Cu4Si2TeSe5 (Cm)

This crystal was modelled from Ag2SiTe3 (Imm2; itself a constructed crystal) by replacing 83.3% of the Te by Se in an ordered pattern, then replacing Ag by Cu.

Method
The geometry is from r2SCAN (500 eV cutoff) under symmetry constraints. Values from the hybrid HSE06 and PBEsol follow a separate relaxation.

Computing times, on virtual CPUs of a shared Intel Xeon server
Method | k-points | One run
r2SCAN | 5×5×5 | 5.6 min on 2 CPUs
PBEsol | 5×5×5 | 5.1 min on 2 CPUs
r2SCAN+D4 | 5×5×5 | 5.3 min on 1 CPU
HSE06 | 5×5×5 | 5.4 min on 8 CPUs
One run is the wall time to compute the 12-atom cell from scratch, at fixed geometry with those k-points, plus any analysis of its bands, orbitals and charges, which differs between methods.

Spin-orbit coupling is left out of the properties listed below, though the crystal holds Te.

Structure
data_Cu4Si2TeSe5
_symmetry_space_group_name_H-M 'Cm'
_symmetry_Int_Tables_number 8
_cell_length_a 6.879
_cell_length_b 11.647
_cell_length_c 6.876
_cell_angle_alpha 90
_cell_angle_beta 110.07
_cell_angle_gamma 90
loop_
_atom_site_label
_atom_site_fract_x
_atom_site_fract_y
_atom_site_fract_z
Si1 0.9863 0 0.0285
Si2 0.4713 0 0.5135
Cu1 0.0063 0.1756 0.4923
Cu2 0.0015 0.337 0.0004
Se1 0.3612 0 0.1388
Te1 0.8728 0 0.6268
Se2 0.3735 0.3328 0.1241
Se3 0.3744 0.1648 0.628

Si has 3 Se at 2.26 to 2.43 and 1 Te at 2.60 Å.

Properties
Property | r2SCAN | HSE06 | PBEsol
Band gap (eV) | 0.17 | 0.84 | 0.00
Formation energy (eV/atom) | −0.308 | −0.383 | −0.231
Volume per atom (Å³) | 21.56 | 21.92 | 21.11
Bulk modulus (GPa) | n/a | n/a | 72
Shear modulus (GPa) | n/a | n/a | 30
Debye temperature from elasticity (K) | n/a | n/a | 281

The r2SCAN gap is so narrow that the bands may be crossed or inverted.

Stability
At 0 K, PBEsol finds no imaginary vibration at the zone centre.